Relaxed structures from a DFT study of one Re atom on free-standing pristine monolayer 1T-SnS2

They can include metastable forms and reference structures, such as a clean host or a free molecule. Learned potentials proposed many of the starting structures, and made any amorphous part.

A slab (ReS32Sn16, net moment 3 μB), relaxed in r2SCAN+rVV10:
49
Lattice="14.6204 0 0 -7.3102 12.6617 0 0 0 17" pbc="T T F"
S 11.716 2.744 6.754
S 1.051 2.754 6.787
S 6.371 11.964 6.791
S 8.186 2.641 7.043
S -0.904 5.787 7.041
S 2.752 5.828 7.012
S 6.399 5.798 7.024
S 10.025 5.836 7.032
S 4.552 8.95 7.012
S 8.244 8.961 7.047
S -4.525 12.103 7.033
S 2.749 12.12 7.037
S 4.589 2.626 7.054
S -2.745 8.971 7.078
S 0.91 8.972 7.058
S -0.916 12.135 7.082
Sn 13.693 1.596 7.542
Sn 2.778 1.576 8.509
Sn 6.392 1.578 8.545
Sn 10.005 1.601 8.482
Sn 0.956 4.784 8.464
Sn 4.573 4.751 8.499
Sn 8.203 4.759 8.501
Sn 11.83 4.779 8.467
Sn -4.569 7.92 8.537
Sn -0.916 7.921 8.541
Sn 2.738 7.915 8.503
Sn 6.395 7.911 8.497
Sn -6.373 11.05 8.503
Sn 4.554 11.027 8.464
Sn 0.907 11.077 8.542
Sn -2.738 11.077 8.552
S 4.602 0.523 10.026
S 8.226 0.55 10.006
S 2.721 3.741 9.965
S 6.397 3.702 9.98
S 10.041 3.717 9.967
S -2.761 6.831 9.996
S 0.933 6.851 9.977
S 4.566 6.86 9.956
S 8.217 6.854 9.974
S -4.55 9.996 10.021
S -0.919 10.028 10.015
S 2.748 10.007 9.981
S 6.354 10.022 9.961
Re 13.663 1.617 10.09
S 11.828 0.38 10.238
S 0.926 0.493 10.237
S -0.824 3.832 10.246

A slab (ReS32Sn16, net moment 1 μB), relaxed in r2SCAN+rVV10:
49
Lattice="14.6204 0 0 -7.3102 12.6617 0 0 0 17" pbc="T T F"
S 4.675 2.702 6.19
S 8.188 2.702 6.193
S 6.432 5.743 6.192
S 0.913 2.666 6.34
S 11.948 2.664 6.345
S -0.879 5.815 6.321
S 2.766 5.833 6.322
S 10.097 5.832 6.326
S -2.715 8.997 6.321
S 0.959 8.997 6.319
S 4.586 9.016 6.34
S 8.279 9.019 6.345
S -4.547 12.123 6.34
S -0.878 12.144 6.322
S 2.789 12.128 6.34
S 6.435 12.158 6.278
Sn 2.911 1.683 7.579
Sn 9.952 1.684 7.582
Sn 6.432 7.78 7.582
Sn 6.432 1.583 7.74
Sn 4.585 4.782 7.74
Sn 8.278 4.781 7.745
Sn -0.876 1.595 7.819
Sn -2.682 4.783 7.818
Sn 0.926 4.783 7.815
Sn -0.878 7.936 7.797
Sn -4.511 7.951 7.818
Sn 2.755 7.951 7.815
Sn -6.369 11.109 7.819
Sn -2.707 11.076 7.816
Sn 0.951 11.075 7.815
Sn 4.615 11.108 7.809
S 4.596 0.586 9.213
S 8.27 0.587 9.212
S 2.804 3.691 9.213
S 6.431 3.715 9.166
S 10.061 3.688 9.216
S 4.641 6.872 9.212
S 8.222 6.872 9.216
S -0.878 3.822 9.311
S -2.736 6.864 9.273
S 0.98 6.864 9.27
S -4.441 9.994 9.311
S 2.688 9.995 9.306
S -0.877 10.082 9.27
S 0.716 0.416 9.685
S 12.14 0.416 9.67
S 6.429 10.309 9.67
Re 6.423 12.152 10.81

A slab (ReS32Sn16, net moment 3 μB), relaxed in r2SCAN+rVV10:
49
Lattice="14.6204 0 0 -7.3102 12.6617 0 0 0 17" pbc="T T F"
S -4.278 12.208 6.115
S 6.101 12.208 6.116
S 8.222 8.844 6.329
S 8.222 2.677 6.543
S -0.851 12.129 6.5
S 2.674 12.129 6.501
S 6.367 5.8 6.615
S 10.077 5.8 6.614
S -2.713 8.929 6.575
S 0.912 8.898 6.618
S 4.537 8.929 6.575
S 0.912 2.535 6.737
S 4.495 2.595 6.678
S 11.949 2.595 6.678
S -0.88 5.737 6.706
S 2.704 5.737 6.706
Sn -6.399 11.25 6.897
Sn -2.694 11.11 7.89
Sn 4.517 11.11 7.89
Sn 6.408 1.594 7.997
Sn 10.036 1.594 7.997
Sn 8.222 4.767 8.038
Sn -4.573 7.949 7.989
Sn 6.396 7.949 7.99
Sn 0.912 11.061 8.025
Sn 4.55 4.698 8.136
Sn 11.894 4.697 8.135
Sn -0.896 7.872 8.122
Sn 2.72 7.872 8.122
Sn 2.685 1.367 8.187
Sn 13.759 1.367 8.186
Sn 0.912 4.649 8.22
S -4.696 10.335 9.399
S 6.519 10.335 9.4
S 4.702 0.446 9.485
S 11.742 0.446 9.486
S 8.222 0.543 9.458
S 6.444 3.7 9.527
S 10 3.7 9.527
S -2.793 6.91 9.544
S 4.616 6.91 9.545
S 8.222 6.993 9.465
S -0.945 10.036 9.475
S 2.768 10.037 9.475
Re -6.399 11.944 9.472
S -0.941 3.59 9.625
S 2.765 3.59 9.625
S 0.911 6.825 9.618
S 0.912 0.866 10.885

A slab (ReS32Sn16, net moment 3 μB), relaxed in r2SCAN+rVV10:
49
Lattice="14.6204 0 0 -7.3102 12.6617 0 0 0 17" pbc="T T F"
S 0.874 2.744 6.206
S 6.284 12.115 6.206
S -0.955 5.783 6.318
S 2.741 5.797 6.309
S -2.711 8.878 6.309
S 0.934 8.957 6.257
S 4.574 8.972 6.308
S -0.82 12.154 6.309
S 2.738 12.18 6.317
S 4.54 2.634 6.391
S 8.158 2.659 6.43
S 11.78 2.695 6.375
S 6.392 5.806 6.383
S 10 5.85 6.43
S 8.213 8.996 6.391
S -4.383 12.027 6.448
Sn 2.597 1.794 7.654
Sn 2.735 7.918 7.746
Sn -2.509 10.945 7.7
Sn 7.968 11.099 7.653
Sn 13.6 1.644 7.769
Sn 0.882 4.796 7.778
Sn 4.546 4.791 7.84
Sn -0.87 7.873 7.751
Sn 6.348 7.912 7.839
Sn 0.97 11.061 7.752
Sn 4.512 11.082 7.777
Sn 6.34 1.569 7.901
Sn 9.992 1.597 7.867
Sn 8.192 4.767 7.897
Sn 11.837 4.793 7.867
Sn -4.586 7.969 7.9
S 0.92 6.857 9.24
S -0.757 9.933 9.219
S 2.745 10.019 9.24
Re -4.959 12.359 9.202
S 8.197 0.491 9.306
S 11.796 0.482 9.297
S 6.336 3.716 9.336
S 10.027 3.707 9.338
S -0.916 3.788 9.297
S 2.698 3.785 9.264
S -2.723 6.901 9.306
S 4.538 6.876 9.286
S 8.174 6.899 9.336
S 6.295 10.015 9.263
S 4.705 0.186 9.437
S -4.205 10.076 9.437
S 1.208 0.356 10.794

A slab (ReS32Sn16, net moment 3 μB), relaxed in r2SCAN+rVV10:
49
Lattice="14.6204 0 0 -7.3102 12.6617 0 0 0 17" pbc="T T F"
S 11.703 2.738 6.647
S 0.934 2.582 6.834
S 8.15 2.664 6.807
S -0.901 5.798 6.77
S 9.993 5.854 6.808
S 0.932 8.957 6.777
S 2.748 12.126 6.769
S 6.454 12.139 6.835
S 2.785 5.763 6.878
S 6.394 5.806 6.887
S -2.777 8.973 6.861
S 4.626 8.95 6.877
S -4.582 12.146 6.894
S -0.937 12.164 6.86
S 4.5 2.595 7.083
S 8.229 9.052 7.084
Sn 13.368 1.775 8.13
Sn 9.974 1.579 8.21
Sn -2.777 4.816 8.21
Sn -0.897 7.909 8.237
Sn 0.924 11.067 8.236
Re 1.009 0.475 8.273
Sn 0.905 4.684 8.275
Sn 8.22 4.751 8.331
Sn 2.739 7.915 8.282
Sn -2.772 11.096 8.327
Sn 4.618 11.119 8.273
Sn 6.467 1.573 8.372
Sn 4.6 4.793 8.403
Sn -4.524 7.857 8.373
Sn 6.374 7.867 8.404
Sn 3.127 1.754 8.977
Sn 8.268 10.661 8.978
S 11.773 0.597 9.708
S -1.027 3.747 9.707
S 10.061 3.687 9.698
S 0.9 6.838 9.713
S -0.884 10.007 9.716
S 2.751 10.045 9.712
S 8.28 0.513 9.753
S 6.439 3.699 9.838
S -2.7 6.816 9.754
S 8.24 6.82 9.839
S 4.557 6.866 9.835
S 2.771 3.922 10.03
S 6.213 9.885 10.03
S 4.851 0.43 10.059
S -4.343 9.829 10.059
S 0.506 0.766 10.353

A slab (ReS32Sn16, net moment 3 μB), relaxed in r2SCAN+rVV10:
49
Lattice="14.6204 0 0 -7.3102 12.6617 0 0 0 17" pbc="T T F"
S -4.868 12.307 6.205
S 0.546 2.587 7.562
S 6.256 12.478 7.563
S 4.666 2.648 7.737
S -0.936 5.764 7.693
S 2.787 5.765 7.664
S 6.423 5.788 7.714
S -2.743 8.876 7.703
S 4.625 8.948 7.664
S 8.264 8.879 7.738
S 0.934 8.957 7.662
S -0.834 12.182 7.703
S 2.764 12.173 7.694
Re 1.3 0.304 7.797
S 8.215 2.645 7.76
S 11.719 2.731 7.78
S 10.041 5.807 7.76
Sn 0.926 4.694 9.099
Sn -0.876 7.871 9.133
Sn 2.769 7.897 9.102
Sn 0.97 11.067 9.133
Sn 4.622 11.095 9.099
Sn 6.449 1.581 9.224
Sn 9.991 1.603 9.248
Sn 4.614 4.752 9.161
Sn 11.831 4.791 9.247
Sn -4.541 7.868 9.224
Sn 6.416 7.873 9.161
Sn -2.639 11.019 9.232
Sn 2.993 1.565 9.347
Sn 13.47 1.72 9.299
Sn 8.227 4.746 9.254
Sn -6.255 10.87 9.347
S 0.724 0.637 10.552
S 2.749 3.668 10.609
S 0.961 6.814 10.569
S 4.57 6.858 10.617
S -0.819 9.969 10.625
S 2.803 10.005 10.569
S 6.422 10.03 10.609
S 8.224 0.483 10.682
S 11.781 0.51 10.69
S 6.388 3.692 10.692
S 10.028 3.707 10.743
S -0.948 3.786 10.69
S -2.703 6.881 10.682
S 8.22 6.866 10.692
S 4.677 0.549 10.795
S -4.533 9.919 10.795

A slab (ReS32Sn16, net moment 3 μB), relaxed in r2SCAN+rVV10:
49
Lattice="14.6204 0 0 -7.3102 12.6617 0 0 0 17" pbc="T T F"
S 4.601 2.655 6.243
S 11.842 2.655 6.243
S 6.397 5.766 6.243
S 10.047 5.765 6.242
S -0.884 12.157 6.243
S 2.707 12.157 6.243
S 8.222 2.639 6.272
S 0.912 2.652 6.271
S -0.918 5.803 6.267
S 2.741 5.803 6.266
S -2.732 8.963 6.27
S 0.911 8.972 6.266
S 4.556 8.963 6.27
S 8.222 9.095 6.415
S -4.68 12.072 6.415
S 6.504 12.072 6.415
Sn 2.81 1.619 7.7
Sn 6.409 1.593 7.747
Sn 10.035 1.593 7.748
Sn 13.634 1.619 7.7
Sn 0.912 4.746 7.719
Sn 4.569 4.748 7.727
Sn 8.222 4.732 7.747
Sn 11.875 4.748 7.727
Sn 6.399 7.835 7.699
Sn 10.045 7.835 7.698
Sn -0.919 7.916 7.719
Sn 2.742 7.916 7.718
Sn -2.677 11.124 7.7
Sn 0.912 11.082 7.726
Sn 4.501 11.124 7.7
Re 8.222 11.08 7.655
S 0.912 0.413 9.082
S -4.67 10.082 9.082
S 6.494 10.082 9.081
S 8.222 0.526 9.202
S 4.619 0.558 9.23
S 11.826 0.558 9.23
S -0.925 3.694 9.192
S 2.749 3.694 9.193
S 6.392 3.696 9.202
S 10.052 3.696 9.202
S 8.222 6.8 9.229
S -2.749 6.852 9.192
S 0.912 6.86 9.189
S 4.572 6.852 9.192
S -0.911 10.033 9.192
S 2.735 10.033 9.192
Sn 8.222 11.079 10.758

A slab (ReS32Sn16, net moment 3 μB), relaxed in r2SCAN+rVV10:
49
Lattice="14.6204 0 0 -7.3102 12.6617 0 0 0 17" pbc="T T F"
S 6.389 12.133 6.341
S 1.038 2.643 7.231
S 11.752 2.65 7.23
S 4.628 8.86 7.23
S 8.169 8.854 7.229
S -4.499 12.24 7.229
S 2.674 12.242 7.231
S -0.915 5.801 7.292
S -2.746 8.971 7.291
S 0.914 8.97 7.289
S 4.582 2.646 7.431
S 8.217 2.644 7.439
S 2.754 5.795 7.385
S 6.398 5.793 7.435
S 10.035 5.796 7.387
S -0.915 12.153 7.385
Sn 13.701 1.446 8.091
Sn 4.682 11.147 8.098
Sn 8.108 11.144 8.1
Sn -2.708 4.756 8.813
Sn 0.874 4.757 8.811
Sn -4.545 7.94 8.811
Sn -0.915 7.915 8.759
Sn 2.716 7.941 8.808
Sn -2.754 11.044 8.809
Sn 0.923 11.047 8.809
Sn 2.757 1.593 8.883
Sn 6.398 1.577 8.893
Sn 10.04 1.592 8.902
Sn 4.562 4.754 8.892
Sn 8.23 4.753 8.895
Sn 6.397 7.898 8.891
S -0.916 3.557 10.069
S -4.69 10.095 10.067
S 2.864 10.096 10.062
Re 6.391 12.137 10.062
S 4.564 0.48 10.317
S 8.219 0.477 10.325
S 2.695 3.715 10.316
S 10.091 3.723 10.327
S -2.727 6.87 10.257
S 0.898 6.868 10.256
S 4.524 6.885 10.32
S 8.265 6.885 10.322
S -0.917 10.008 10.256
S 6.395 3.694 10.359
S 0.923 0.551 10.627
S 6.369 10.009 10.642
S 11.857 0.522 10.659

A slab (ReS32Sn16, net moment 3 μB), relaxed in r2SCAN+rVV10:
49
Lattice="14.6204 0 0 -7.3102 12.6617 0 0 0 17" pbc="T T F"
S 6.397 12.149 6.337
S 1.036 2.67 7.243
S 11.744 2.66 7.242
S 4.615 8.865 7.241
S 8.159 8.873 7.248
S -4.507 12.259 7.247
S 2.663 12.262 7.24
S -0.92 5.821 7.308
S -2.746 8.986 7.313
S 0.91 8.988 7.307
S 8.198 2.668 7.439
S 2.751 5.809 7.401
S 10.036 5.813 7.408
S -0.921 12.166 7.405
S 4.563 2.66 7.457
S 6.387 5.817 7.456
Sn 13.706 1.466 8.103
Sn 4.67 11.152 8.116
Sn 8.085 11.173 8.071
Sn -2.704 4.776 8.83
Sn 0.875 4.773 8.828
Sn -0.918 7.931 8.778
Sn -4.549 7.961 8.837
Sn 2.714 7.953 8.823
Sn -2.761 11.061 8.836
Sn 0.92 11.058 8.824
Sn 2.739 1.606 8.923
Sn 6.385 1.593 8.907
Sn 10.024 1.614 8.876
Sn 4.556 4.769 8.911
Sn 8.222 4.774 8.908
Sn 6.388 7.923 8.92
S -0.915 3.572 10.084
S -4.686 10.106 10.093
S 2.863 10.11 10.078
Re 6.404 12.145 10.059
S 4.569 0.497 10.344
S 8.239 0.5 10.323
S 2.696 3.738 10.343
S 10.095 3.714 10.325
S -2.727 6.881 10.279
S 0.895 6.888 10.272
S 4.52 6.897 10.342
S 8.262 6.896 10.343
S -0.909 10.024 10.277
S 6.394 3.708 10.375
S 11.862 0.555 10.606
S 0.967 0.482 10.663
S 6.479 10.02 10.658

A slab (ReS32Sn16, net moment 3 μB), relaxed in r2SCAN+rVV10:
49
Lattice="14.6204 0 0 -7.3102 12.6617 0 0 0 17" pbc="T T F"
S 6.376 11.784 6.12
S 2.675 5.748 7.449
S 10.085 5.749 7.45
S 6.38 5.834 7.375
S 4.526 9.071 7.371
S 8.234 9.069 7.369
Re 13.689 0.713 7.525
S 4.523 2.623 7.519
S 8.236 2.623 7.519
S -0.931 5.667 7.53
S -2.708 8.959 7.468
S 0.848 8.96 7.467
S -0.93 12.116 7.536
S -4.449 12.213 7.508
S 2.592 12.213 7.51
S 0.771 2.323 7.595
S 11.987 2.325 7.598
Sn 6.38 8.011 8.773
Sn -6.466 11.292 8.808
Sn 4.605 11.294 8.815
Sn 4.572 4.788 8.872
Sn 8.188 4.788 8.872
Sn 2.741 7.961 8.859
Sn 10.018 7.961 8.859
Sn 6.379 1.599 8.969
Sn 0.895 4.709 9.005
Sn 11.864 4.711 9.006
Sn -0.93 7.892 8.958
Sn -2.743 11.065 8.998
Sn 0.884 11.066 8.997
Sn 2.774 1.55 9.104
Sn 9.984 1.551 9.105
Sn 13.69 1.408 10.1
S 4.588 6.922 10.288
S 8.172 6.922 10.288
S -4.657 10.065 10.316
S 2.795 10.064 10.318
S 6.382 10.125 10.257
S 2.755 3.731 10.419
S 10.004 3.731 10.42
S 6.38 3.762 10.376
S -2.786 6.86 10.381
S 0.925 6.859 10.38
S 4.617 0.531 10.493
S 8.142 0.531 10.494
S -0.93 9.983 10.452
S -0.931 3.814 10.667
S 1.192 0.453 10.88
S 11.568 0.452 10.88
